Relaxed structures from a DFT study of Co at the coincidence interface of Ru(0001) with Ti-terminated TiN(111)

They can include metastable forms and reference structures, such as a clean host or a free molecule. Learned potentials proposed many of the starting structures, and made any amorphous part.

A periodic cell (CoN39Ru95Ti52, net moment 1.4 μB), relaxed in r2SCAN with the first 42 atoms held:
187
Lattice="10.8172 0 0 -5.4086 9.368 0 5.4086 -3.1227 22.3658" pbc="T T T"
N 11.245 -1.65 18.346
N 12.058 1.209 18.323
N 4.123 1.935 18.346
N 9.988 3.342 18.346
N 8.332 -2.351 18.398
N 14.12 -0.964 18.357
N 6.186 -0.238 18.398
N 9.146 0.509 18.357
N 7.038 2.648 18.37
N 2.091 4.081 18.357
N 4.997 4.837 18.37
N 7.913 5.509 18.37
N 0.021 6.216 18.398
Ti 4.906 -1.505 19.528
Ti 7.875 -0.608 19.528
Ti 10.822 0.037 19.503
Ti 2.873 0.724 19.503
Ti 5.772 1.468 19.542
Ti 11.661 2.865 19.503
Ti 6.649 4.332 19.535
Ti 9.567 5.004 19.542
Ti 1.758 5.74 19.528
Ti 4.608 6.523 19.542
Ti 12.869 -2.195 19.551
Ti 8.705 2.208 19.551
Ti 3.782 3.613 19.551
Ru 5.323 3.512 21.736
Ru 8.022 3.593 21.736
Ru 6.603 5.89 21.736
Ru 10.685 -1.152 21.754
Ru 13.416 -1.059 21.762
Ru 3.972 1.2 21.754
Ru 6.758 1.179 21.762
Ru 9.415 1.167 21.762
Ru 12.058 1.209 21.77
Ru 2.526 3.518 21.762
Ru 10.7 3.578 21.754
Ru 3.865 5.813 21.762
Ru 9.325 6.002 21.762
Ru 8.022 -1.197 21.864
Ru 5.342 -1.083 21.864
Ru 1.175 5.907 21.864
Ru 5.279 0.396 1.535
Ru 7.977 0.426 1.533
Ru 6.64 2.755 1.524
Ru -0.081 5.097 1.534
Ru 2.614 5.121 1.534
Ru 5.3 5.114 1.524
Ru 8.012 5.095 1.525
Ru -1.456 7.417 1.533
Ru 1.241 7.444 1.506
Ru 3.937 7.471 1.534
Ru 2.591 0.391 1.586
Ru 10.685 0.435 1.591
Ru 1.268 2.771 1.587
Ru 3.954 2.752 1.552
Ru 9.358 2.771 1.551
Ru 6.639 7.443 1.55
Ru 6.645 -0.378 3.649
Ru -1.455 4.323 3.65
Ru 3.953 4.316 3.65
Ru 6.651 4.312 3.647
Ru -2.812 6.646 3.647
Ru 2.591 6.66 3.648
Ru 1.235 -0.381 3.671
Ru 3.957 -0.393 3.657
Ru 9.334 -0.369 3.653
Ru -0.112 1.984 3.674
Ru 2.609 1.967 3.675
Ru 5.305 1.959 3.651
Ru 7.997 1.974 3.651
Ru 1.256 4.329 3.658
Ru -0.101 6.652 3.65
Ru 5.288 6.653 3.652
Ru 2.603 0.39 5.793
Ru 5.308 0.396 5.829
Ru 7.998 0.411 5.819
Ru 10.697 0.404 5.792
Ru 1.254 2.748 5.797
Ru 3.967 2.736 5.819
Ru 6.658 2.748 5.823
Ru 9.349 2.761 5.811
Ru -0.107 5.087 5.83
Ru 2.605 5.082 5.826
Ru 5.301 5.077 5.822
Ru 7.998 5.085 5.824
Ru -1.465 7.417 5.827
Ru 1.245 7.427 5.828
Ru 3.939 7.421 5.814
Ru 6.641 7.408 5.808
Ru 3.949 -0.399 7.928
Ru 9.362 -0.379 7.9
Ru 12.032 -0.398 7.864
Ru 2.618 1.93 7.895
Ru 5.327 1.946 7.941
Ru 8.026 1.973 7.943
Ru 10.71 1.962 7.885
Ru 1.254 4.282 7.927
Ru 3.955 4.267 7.938
Ru 9.35 4.316 7.943
Ru -0.114 6.641 7.946
Ru 2.593 6.622 7.948
Ru 5.277 6.618 7.938
Ru 7.975 6.644 7.937
Ru 6.671 -0.382 7.952
Ru 6.653 4.297 7.964
Co 10.698 0.418 9.874
Ru 2.525 0.317 9.98
Ru 1.284 2.665 9.99
Ru 5.31 0.316 10.08
Ru 8.079 0.414 10.089
Ru 3.98 2.625 10.08
Ru 6.7 2.739 10.1
Ru 9.454 2.779 10.075
Ru 2.59 5.027 10.086
Ru 5.276 5.027 10.098
Ru -0.042 5.105 10.072
Ru 7.981 5.114 10.099
Ru -1.468 7.41 10.077
Ru 1.233 7.405 10.067
Ru 3.892 7.469 10.061
Ru 6.523 7.468 10.063
Ti 10.823 -0.047 12.23
Ti 5.013 -1.408 12.336
Ti 7.883 -0.726 12.322
Ti 2.973 0.826 12.297
Ti 5.831 1.501 12.284
Ti 8.673 2.168 12.297
Ti 0.734 2.964 12.313
Ti 3.734 3.67 12.294
Ti 6.645 4.349 12.301
Ti 9.514 5.072 12.285
Ti 1.643 5.813 12.331
Ti 4.596 6.473 12.274
Ti 7.525 7.224 12.279
N 9.573 -1.188 13.449
N 12.501 -0.444 13.418
N 10.374 1.672 13.413
N 2.459 2.467 13.441
N 4.578 0.273 13.478
N 7.457 0.958 13.488
N 5.385 3.166 13.467
N 8.299 3.845 13.468
N 0.388 4.608 13.486
N 3.314 5.337 13.486
N 6.261 6.033 13.457
N -1.647 6.747 13.488
N 1.238 7.469 13.512
Ti 12.049 1.222 14.625
Ti 11.234 -1.654 14.652
Ti 3.319 -0.937 14.661
Ti 6.221 -0.224 14.685
Ti 9.147 0.498 14.652
Ti 4.145 1.952 14.673
Ti 7.045 2.653 14.68
Ti 9.967 3.377 14.672
Ti 2.07 4.113 14.671
Ti 4.983 4.844 14.678
Ti 7.911 5.54 14.673
Ti -0.002 6.26 14.683
Ti 2.91 7 14.678
N 12.896 -2.147 15.906
N 4.981 -1.427 15.934
N 7.895 -0.702 15.931
N 10.812 0.017 15.889
N 2.899 0.741 15.895
N 5.804 1.461 15.923
N 8.721 2.169 15.908
N 11.637 2.896 15.897
N 3.734 3.632 15.912
N 6.649 4.341 15.917
N 9.562 5.051 15.923
N 1.661 5.787 15.935
N 4.579 6.513 15.918
Ti 12.483 -0.466 17.148
Ti 10.39 1.682 17.149
Ti 6.65 -1.91 17.198
Ti 9.564 -1.184 17.162
Ti 4.563 0.251 17.168
Ti 7.471 0.974 17.16
Ti 2.48 2.421 17.151
Ti 5.384 3.143 17.158
Ti 8.313 3.836 17.156
Ti 0.411 4.571 17.168
Ti 3.329 5.307 17.163
Ti 6.249 6.028 17.155
Ti 9.149 6.727 17.162

A periodic cell (CoN39Ru95Ti52, net moment 1.6 μB), relaxed in r2SCAN with the first 42 atoms held:
187
Lattice="10.8172 0 0 -5.4086 9.368 0 5.4086 -3.1227 22.3658" pbc="T T T"
N 11.245 -1.65 18.346
N 12.058 1.209 18.323
N 4.123 1.935 18.346
N 9.988 3.342 18.346
N 8.332 -2.351 18.398
N 14.12 -0.964 18.357
N 6.186 -0.238 18.398
N 9.146 0.509 18.357
N 7.038 2.648 18.37
N 2.091 4.081 18.357
N 4.997 4.837 18.37
N 7.913 5.509 18.37
N 0.021 6.216 18.398
Ti 4.906 -1.505 19.528
Ti 7.875 -0.608 19.528
Ti 10.822 0.037 19.503
Ti 2.873 0.724 19.503
Ti 5.772 1.468 19.542
Ti 11.661 2.865 19.503
Ti 6.649 4.332 19.535
Ti 9.567 5.004 19.542
Ti 1.758 5.74 19.528
Ti 4.608 6.523 19.542
Ti 12.869 -2.195 19.551
Ti 8.705 2.208 19.551
Ti 3.782 3.613 19.551
Ru 5.323 3.512 21.736
Ru 8.022 3.593 21.736
Ru 6.603 5.89 21.736
Ru 10.685 -1.152 21.754
Ru 13.416 -1.059 21.762
Ru 3.972 1.2 21.754
Ru 6.758 1.179 21.762
Ru 9.415 1.167 21.762
Ru 12.058 1.209 21.77
Ru 2.526 3.518 21.762
Ru 10.7 3.578 21.754
Ru 3.865 5.813 21.762
Ru 9.325 6.002 21.762
Ru 8.022 -1.197 21.864
Ru 5.342 -1.083 21.864
Ru 1.175 5.907 21.864
Ru 5.276 0.407 1.533
Ru 7.975 0.437 1.532
Ru 6.637 2.767 1.523
Ru -0.084 5.108 1.533
Ru 2.611 5.131 1.532
Ru 5.297 5.125 1.523
Ru 8.008 5.106 1.524
Ru -1.46 7.428 1.532
Ru 1.239 7.455 1.513
Ru 3.933 7.483 1.535
Ru 2.588 0.401 1.586
Ru 10.681 0.446 1.587
Ru 1.265 2.783 1.587
Ru 3.951 2.763 1.551
Ru 9.356 2.782 1.553
Ru 6.636 7.454 1.553
Ru 6.641 -0.358 3.647
Ru 5.3 1.98 3.647
Ru 7.992 1.995 3.646
Ru -1.461 4.342 3.648
Ru 3.949 4.335 3.647
Ru 6.646 4.332 3.646
Ru -2.82 6.668 3.647
Ru -0.107 6.674 3.647
Ru 2.587 6.681 3.646
Ru 5.283 6.674 3.648
Ru 1.228 -0.36 3.676
Ru 3.949 -0.372 3.661
Ru 9.329 -0.348 3.66
Ru -0.118 2.003 3.675
Ru 2.603 1.987 3.675
Ru 1.251 4.349 3.661
Ru 2.592 0.417 5.797
Ru 5.3 0.425 5.822
Ru 7.99 0.441 5.819
Ru 10.686 0.433 5.798
Ru 1.245 2.784 5.796
Ru 3.963 2.768 5.815
Ru 6.65 2.778 5.824
Ru 9.341 2.795 5.815
Ru -0.116 5.124 5.82
Ru 2.6 5.114 5.817
Ru 5.294 5.107 5.825
Ru 7.989 5.117 5.824
Ru -1.475 7.447 5.819
Ru 6.629 7.439 5.815
Ru 1.236 7.457 5.825
Ru 3.931 7.454 5.821
Ru 3.933 -0.363 7.926
Ru 6.656 -0.363 7.948
Ru 12.024 -0.361 7.881
Ru 9.337 -0.341 7.928
Ru 2.609 1.974 7.88
Ru 5.318 1.981 7.934
Ru 8.017 2.017 7.935
Ru 10.703 2.021 7.88
Ru 1.248 4.338 7.924
Ru 3.949 4.302 7.934
Ru 9.343 4.365 7.934
Ru -0.114 6.695 7.947
Ru 2.569 6.67 7.947
Ru 5.267 6.657 7.935
Ru 7.962 6.683 7.936
Ru 6.644 4.334 7.962
Ru 2.527 0.38 9.973
Ru 10.677 0.507 9.974
Ru 1.303 2.755 9.969
Co 1.233 7.457 10.047
Ru 5.297 0.339 10.072
Ru 8.004 0.445 10.079
Ru 3.974 2.648 10.074
Ru 6.691 2.778 10.099
Ru 9.437 2.869 10.075
Ru 2.591 5.097 10.079
Ru 5.269 5.069 10.097
Ru -0.043 5.169 10.072
Ru 7.966 5.155 10.098
Ru -1.492 7.463 10.081
Ru 3.853 7.494 10.072
Ru 6.515 7.487 10.075
Ti 5.013 -1.427 12.312
Ti 7.896 -0.741 12.313
Ti 10.836 -0.098 12.306
Ti 2.989 0.796 12.306
Ti 5.846 1.486 12.278
Ti 8.697 2.139 12.288
Ti 0.729 2.922 12.306
Ti 3.735 3.657 12.288
Ti 6.653 4.332 12.303
Ti 9.52 5.054 12.279
Ti 1.64 5.79 12.312
Ti 4.593 6.453 12.279
Ti 7.527 7.197 12.288
N 12.523 -0.468 13.436
N 10.379 1.645 13.435
N 2.464 2.444 13.435
N 9.565 -1.215 13.473
N 4.591 0.257 13.474
N 7.468 0.943 13.485
N 5.387 3.152 13.464
N 8.304 3.824 13.464
N 0.392 4.58 13.474
N 3.31 5.318 13.485
N 6.263 6.014 13.463
N -1.64 6.73 13.485
N 1.244 7.454 13.485
Ti 12.06 1.208 14.634
Ti 11.24 -1.677 14.671
Ti 3.328 -0.954 14.665
Ti 6.226 -0.24 14.672
Ti 9.146 0.483 14.665
Ti 4.151 1.94 14.671
Ti 7.051 2.639 14.677
Ti 9.971 3.36 14.671
Ti 2.072 4.094 14.665
Ti 4.986 4.83 14.678
Ti 7.915 5.523 14.677
Ti 0.006 6.246 14.671
Ti 2.906 6.985 14.673
N 12.902 -2.159 15.91
N 4.989 -1.438 15.932
N 7.894 -0.713 15.932
N 10.815 0.005 15.897
N 2.906 0.732 15.897
N 5.808 1.45 15.92
N 8.722 2.161 15.909
N 11.64 2.887 15.897
N 3.736 3.621 15.909
N 6.651 4.331 15.915
N 9.567 5.041 15.92
N 1.661 5.776 15.932
N 4.578 6.501 15.921
Ti 6.65 -1.914 17.196
Ti 9.564 -1.19 17.166
Ti 12.485 -0.47 17.151
Ti 4.565 0.247 17.166
Ti 7.471 0.969 17.16
Ti 10.391 1.678 17.15
Ti 2.482 2.418 17.151
Ti 5.386 3.139 17.157
Ti 8.315 3.831 17.156
Ti 0.412 4.568 17.167
Ti 3.329 5.302 17.16
Ti 6.251 6.022 17.156
Ti 9.151 6.722 17.16

A periodic cell (CoN39Ru95Ti52, net moment 1.8 μB), relaxed in r2SCAN with the first 42 atoms held:
187
Lattice="10.8172 0 0 -5.4086 9.368 0 5.4086 -3.1227 22.3658" pbc="T T T"
N 11.245 -1.65 18.346
N 12.058 1.209 18.323
N 4.123 1.935 18.346
N 9.988 3.342 18.346
N 8.332 -2.351 18.398
N 14.12 -0.964 18.357
N 6.186 -0.238 18.398
N 9.146 0.509 18.357
N 7.038 2.648 18.37
N 2.091 4.081 18.357
N 4.997 4.837 18.37
N 7.913 5.509 18.37
N 0.021 6.216 18.398
Ti 4.906 -1.505 19.528
Ti 7.875 -0.608 19.528
Ti 10.822 0.037 19.503
Ti 2.873 0.724 19.503
Ti 5.772 1.468 19.542
Ti 11.661 2.865 19.503
Ti 6.649 4.332 19.535
Ti 9.567 5.004 19.542
Ti 1.758 5.74 19.528
Ti 4.608 6.523 19.542
Ti 12.869 -2.195 19.551
Ti 8.705 2.208 19.551
Ti 3.782 3.613 19.551
Ru 5.323 3.512 21.736
Ru 8.022 3.593 21.736
Ru 6.603 5.89 21.736
Ru 10.685 -1.152 21.754
Ru 13.416 -1.059 21.762
Ru 3.972 1.2 21.754
Ru 6.758 1.179 21.762
Ru 9.415 1.167 21.762
Ru 12.058 1.209 21.77
Ru 2.526 3.518 21.762
Ru 10.7 3.578 21.754
Ru 3.865 5.813 21.762
Ru 9.325 6.002 21.762
Ru 8.022 -1.197 21.864
Ru 5.342 -1.083 21.864
Ru 1.175 5.907 21.864
Ru 5.274 0.405 1.533
Ru 7.972 0.436 1.54
Ru 6.634 2.764 1.522
Ru -0.087 5.106 1.534
Ru 2.609 5.131 1.534
Ru 5.295 5.123 1.524
Ru 8.006 5.104 1.524
Ru -1.462 7.426 1.534
Ru 1.236 7.454 1.505
Ru 3.931 7.481 1.535
Ru 2.585 0.4 1.587
Ru 10.68 0.445 1.586
Ru 1.262 2.78 1.588
Ru 3.949 2.761 1.552
Ru 9.354 2.781 1.551
Ru 6.634 7.452 1.552
Ru 6.636 -0.36 3.648
Ru 7.987 1.993 3.646
Ru -1.465 4.341 3.648
Ru 3.945 4.333 3.649
Ru 6.641 4.33 3.646
Ru -2.824 6.665 3.648
Ru -0.112 6.67 3.648
Ru 5.278 6.67 3.649
Ru 1.225 -0.363 3.675
Ru 3.944 -0.374 3.658
Ru 9.324 -0.351 3.652
Ru -0.123 2 3.678
Ru 2.599 1.982 3.677
Ru 5.296 1.976 3.653
Ru 1.247 4.346 3.657
Ru 2.582 6.678 3.654
Ru 2.583 0.413 5.801
Ru 5.291 0.421 5.828
Ru 7.983 0.437 5.822
Ru 10.679 0.43 5.794
Ru 1.238 2.775 5.796
Ru 3.958 2.763 5.817
Ru 6.644 2.773 5.821
Ru 9.335 2.79 5.809
Ru -0.124 5.118 5.821
Ru 2.594 5.112 5.82
Ru 5.289 5.103 5.824
Ru 7.98 5.112 5.824
Ru -1.483 7.444 5.824
Ru 3.926 7.449 5.817
Ru 6.622 7.438 5.82
Ru 1.228 7.453 5.818
Ru 3.92 -0.364 7.926
Ru 12.008 -0.364 7.89
Ru 6.657 -0.349 7.945
Ru 9.32 -0.348 7.906
Ru 2.599 1.969 7.884
Ru 5.312 1.974 7.943
Ru 8.012 1.996 7.938
Ru 10.692 2.014 7.889
Ru 1.239 4.328 7.909
Ru 3.942 4.3 7.933
Ru 9.332 4.358 7.933
Ru -0.14 6.679 7.942
Ru 5.257 6.652 7.938
Ru 7.953 6.679 7.939
Ru 6.635 4.325 7.965
Ru 2.576 6.659 7.955
Ru 2.511 0.377 9.979
Co 7.978 0.473 10.047
Ru 10.608 0.496 9.985
Ru 1.289 2.756 9.966
Ru 5.288 0.342 10.081
Ru 3.959 2.654 10.073
Ru 6.69 2.758 10.102
Ru 9.43 2.869 10.072
Ru -0.055 5.144 10.064
Ru 2.582 5.067 10.073
Ru 5.262 5.064 10.099
Ru 7.958 5.153 10.097
Ru 1.212 7.443 10.06
Ru -1.515 7.462 10.082
Ru 3.832 7.526 10.09
Ru 6.508 7.485 10.08
Ti 5.021 -1.424 12.33
Ti 7.898 -0.75 12.299
Ti 10.851 -0.099 12.303
Ti 2.993 0.798 12.306
Ti 5.838 1.495 12.277
Ti 8.702 2.139 12.274
Ti 0.734 2.925 12.306
Ti 3.741 3.66 12.294
Ti 6.656 4.336 12.297
Ti 9.522 5.053 12.283
Ti 1.646 5.801 12.324
Ti 4.602 6.459 12.274
Ti 7.53 7.199 12.293
N 12.531 -0.468 13.443
N 10.384 1.646 13.432
N 2.468 2.447 13.436
N 9.567 -1.211 13.469
N 4.595 0.258 13.48
N 7.469 0.945 13.465
N 5.392 3.155 13.464
N 8.309 3.824 13.458
N 0.396 4.585 13.474
N 3.317 5.323 13.484
N 6.266 6.015 13.463
N -1.637 6.729 13.489
N 1.253 7.462 13.5
Ti 12.064 1.209 14.636
Ti 11.242 -1.676 14.672
Ti 3.334 -0.953 14.668
Ti 6.236 -0.233 14.672
Ti 9.147 0.485 14.655
Ti 4.153 1.941 14.673
Ti 7.056 2.637 14.667
Ti 9.974 3.361 14.668
Ti 2.073 4.097 14.664
Ti 4.991 4.831 14.677
Ti 7.919 5.524 14.676
Ti 0.007 6.246 14.678
Ti 2.913 6.987 14.678
N 12.904 -2.158 15.911
N 4.992 -1.436 15.934
N 7.898 -0.709 15.93
N 10.815 0.007 15.896
N 2.908 0.733 15.899
N 5.811 1.453 15.92
N 8.724 2.161 15.906
N 11.642 2.889 15.896
N 3.738 3.623 15.91
N 6.653 4.331 15.915
N 9.569 5.041 15.921
N 1.664 5.777 15.933
N 4.581 6.502 15.921
Ti 10.392 1.678 17.149
Ti 6.651 -1.913 17.197
Ti 9.564 -1.188 17.165
Ti 12.486 -0.47 17.151
Ti 4.566 0.247 17.167
Ti 7.472 0.97 17.159
Ti 2.483 2.419 17.153
Ti 5.388 3.139 17.156
Ti 8.315 3.831 17.154
Ti 0.414 4.568 17.167
Ti 3.331 5.302 17.161
Ti 6.251 6.023 17.157
Ti 9.152 6.721 17.162

A periodic cell (CoN39Ru95Ti52, net moment 1.8 μB), relaxed in r2SCAN with the first 42 atoms held:
187
Lattice="10.8172 0 0 -5.4086 9.368 0 5.4086 -3.1227 22.3658" pbc="T T T"
N 11.245 -1.65 18.346
N 12.058 1.209 18.323
N 4.123 1.935 18.346
N 9.988 3.342 18.346
N 8.332 -2.351 18.398
N 14.12 -0.964 18.357
N 6.186 -0.238 18.398
N 9.146 0.509 18.357
N 7.038 2.648 18.37
N 2.091 4.081 18.357
N 4.997 4.837 18.37
N 7.913 5.509 18.37
N 0.021 6.216 18.398
Ti 4.906 -1.505 19.528
Ti 7.875 -0.608 19.528
Ti 10.822 0.037 19.503
Ti 2.873 0.724 19.503
Ti 5.772 1.468 19.542
Ti 11.661 2.865 19.503
Ti 6.649 4.332 19.535
Ti 9.567 5.004 19.542
Ti 1.758 5.74 19.528
Ti 4.608 6.523 19.542
Ti 12.869 -2.195 19.551
Ti 8.705 2.208 19.551
Ti 3.782 3.613 19.551
Ru 5.323 3.512 21.736
Ru 8.022 3.593 21.736
Ru 6.603 5.89 21.736
Ru 10.685 -1.152 21.754
Ru 13.416 -1.059 21.762
Ru 3.972 1.2 21.754
Ru 6.758 1.179 21.762
Ru 9.415 1.167 21.762
Ru 12.058 1.209 21.77
Ru 2.526 3.518 21.762
Ru 10.7 3.578 21.754
Ru 3.865 5.813 21.762
Ru 9.325 6.002 21.762
Ru 8.022 -1.197 21.864
Ru 5.342 -1.083 21.864
Ru 1.175 5.907 21.864
Ru 5.279 0.406 1.535
Ru 7.975 0.435 1.532
Ru 6.639 2.765 1.523
Ru -0.083 5.106 1.534
Ru 2.613 5.131 1.531
Ru 5.298 5.124 1.522
Ru 8.011 5.105 1.524
Ru -1.458 7.427 1.533
Ru 1.24 7.455 1.504
Ru 3.936 7.481 1.541
Ru 2.589 0.4 1.587
Ru 10.684 0.445 1.586
Ru 1.267 2.781 1.587
Ru 3.952 2.762 1.552
Ru 9.358 2.782 1.552
Ru 6.637 7.453 1.551
Ru 5.303 1.978 3.65
Ru 7.995 1.993 3.645
Ru -1.458 4.342 3.649
Ru 6.65 4.33 3.645
Ru -2.816 6.666 3.647
Ru -0.104 6.671 3.648
Ru 2.591 6.68 3.645
Ru 5.287 6.672 3.647
Ru 1.231 -0.362 3.677
Ru 3.953 -0.374 3.658
Ru 6.644 -0.359 3.655
Ru 9.332 -0.349 3.654
Ru -0.114 2.002 3.674
Ru 2.605 1.985 3.676
Ru 1.254 4.347 3.656
Ru 3.952 4.334 3.651
Ru 2.593 0.413 5.797
Ru 5.305 0.423 5.827
Ru 7.996 0.439 5.818
Ru 10.693 0.432 5.795
Ru 1.249 2.779 5.797
Ru 3.966 2.769 5.816
Ru 6.655 2.776 5.822
Ru 9.345 2.791 5.817
Ru -0.111 5.121 5.826
Ru 2.604 5.114 5.818
Ru 5.3 5.104 5.818
Ru 7.993 5.115 5.824
Ru -1.47 7.443 5.824
Ru 6.635 7.438 5.814
Ru 1.241 7.456 5.818
Ru 3.938 7.452 5.822
Ru 3.939 -0.364 7.918
Ru 9.343 -0.357 7.921
Ru 12.027 -0.366 7.889
Ru 2.614 1.968 7.881
Ru 5.324 1.979 7.935
Ru 8.02 2.009 7.933
Ru 10.71 2.017 7.885
Ru 1.254 4.334 7.917
Ru 3.954 4.304 7.94
Ru 9.348 4.361 7.937
Ru -0.118 6.681 7.946
Ru 2.603 6.665 7.937
Ru 5.26 6.655 7.931
Ru 7.97 6.68 7.937
Ru 6.663 -0.351 7.956
Ru 6.65 4.329 7.962
Ru 2.543 0.374 9.973
Ru 10.676 0.496 9.976
Ru 1.309 2.76 9.968
Co 3.893 7.487 10.031
Ru 5.292 0.349 10.076
Ru 8.029 0.448 10.082
Ru 3.972 2.65 10.072
Ru 6.7 2.768 10.099
Ru 9.435 2.858 10.076
Ru -0.037 5.146 10.078
Ru 2.607 5.096 10.081
Ru 5.27 5.073 10.101
Ru 7.971 5.153 10.096
Ru 1.265 7.446 10.071
Ru -1.486 7.461 10.075
Ru 6.501 7.483 10.075
Ti 5.016 -1.43 12.329
Ti 7.877 -0.738 12.302
Ti 10.84 -0.085 12.304
Ti 2.984 0.801 12.308
Ti 5.839 1.489 12.284
Ti 8.694 2.144 12.291
Ti 0.725 2.926 12.306
Ti 3.73 3.66 12.289
Ti 6.647 4.331 12.294
Ti 9.515 5.052 12.285
Ti 1.632 5.795 12.336
Ti 4.594 6.449 12.265
Ti 7.524 7.199 12.281
N 9.559 -1.212 13.445
N 12.522 -0.467 13.434
N 10.376 1.649 13.437
N 2.46 2.448 13.437
N 4.587 0.258 13.478
N 7.461 0.944 13.484
N 5.385 3.153 13.463
N 8.299 3.827 13.464
N 0.387 4.581 13.482
N 3.311 5.322 13.483
N 6.252 6.016 13.452
N -1.645 6.728 13.487
N 1.239 7.456 13.509
Ti 12.057 1.209 14.636
Ti 11.233 -1.675 14.662
Ti 3.324 -0.953 14.665
Ti 6.223 -0.236 14.68
Ti 9.142 0.478 14.655
Ti 4.148 1.941 14.672
Ti 7.048 2.642 14.678
Ti 9.969 3.361 14.673
Ti 2.071 4.098 14.665
Ti 4.981 4.832 14.673
Ti 7.908 5.525 14.674
Ti -0.003 6.244 14.683
Ti 2.908 6.987 14.673
N 12.899 -2.158 15.908
N 4.985 -1.437 15.935
N 7.894 -0.712 15.931
N 10.812 0.005 15.895
N 2.904 0.732 15.898
N 5.806 1.452 15.922
N 8.719 2.16 15.909
N 11.638 2.888 15.898
N 3.735 3.623 15.911
N 6.648 4.332 15.915
N 9.562 5.042 15.922
N 1.661 5.777 15.934
N 4.577 6.503 15.917
Ti 12.484 -0.47 17.15
Ti 10.39 1.677 17.15
Ti 6.65 -1.914 17.197
Ti 9.563 -1.188 17.164
Ti 4.563 0.247 17.168
Ti 7.471 0.97 17.16
Ti 2.481 2.418 17.152
Ti 5.386 3.139 17.156
Ti 8.314 3.833 17.156
Ti 0.412 4.567 17.168
Ti 3.329 5.302 17.161
Ti 6.249 6.023 17.153
Ti 9.15 6.722 17.162
